Relaxed structures from a DFT study of gaseous AlEt2; name: diethylaluminium

They can include metastable forms and fragments. An ion may have rearranged or come apart. Learned potentials proposed many of the starting structures.

The neutral form of AlEt2 (1 Al, 4 C and 10 H atoms, doublet), relaxed in ωB97X-D3(BJ):
15
pbc="F F F"
Al -0.518 -0.281 -0.322
C 1.619 -1.769 -1.857
C 1.356 -0.736 -0.755
H 1.193 -1.448 -2.821
H 2.695 -1.949 -2.019
H 1.158 -2.741 -1.617
H 1.853 0.224 -0.996
H 1.818 -1.059 0.199
C -2.205 1.45 1.495
C -0.774 1.053 1.115
H -2.234 2.199 2.305
H -2.746 1.878 0.635
H -2.789 0.579 1.833
H -0.191 1.945 0.808
H -0.234 0.656 1.997

The cation of AlEt2 (1 Al, 4 C and 10 H atoms, charge +1, singlet), relaxed in ωB97X-D3(BJ):
15
pbc="F F F"
Al 0.637 0.32 0.355
C 0.963 -1.655 -1.754
C 1.751 -0.759 -0.771
H 0.342 -1.067 -2.446
H 1.664 -2.243 -2.365
H 0.309 -2.37 -1.231
H 2.433 -0.078 -1.313
H 2.4 -1.365 -0.112
C -2.046 1.111 1.151
C -0.549 1.364 1.441
H -2.663 1.74 1.808
H -2.315 1.361 0.113
H -2.334 0.065 1.336
H -0.287 2.427 1.29
H -0.306 1.147 2.498

The anion of AlEt2 (1 Al, 4 C and 10 H atoms, charge -1, singlet), relaxed in ωB97X-D3(BJ):
15
pbc="F F F"
Al -0.842 -0.465 -0.516
C 1.675 -1.702 -1.773
C 1.182 -0.709 -0.715
H 1.313 -1.42 -2.779
H 2.779 -1.796 -1.839
H 1.273 -2.714 -1.583
H 1.609 0.299 -0.911
H 1.569 -0.996 0.287
C -2.092 1.475 1.514
C -0.762 0.936 0.977
H -1.992 2.233 2.319
H -2.687 1.938 0.705
H -2.717 0.657 1.915
H -0.138 1.773 0.594
H -0.169 0.49 1.804
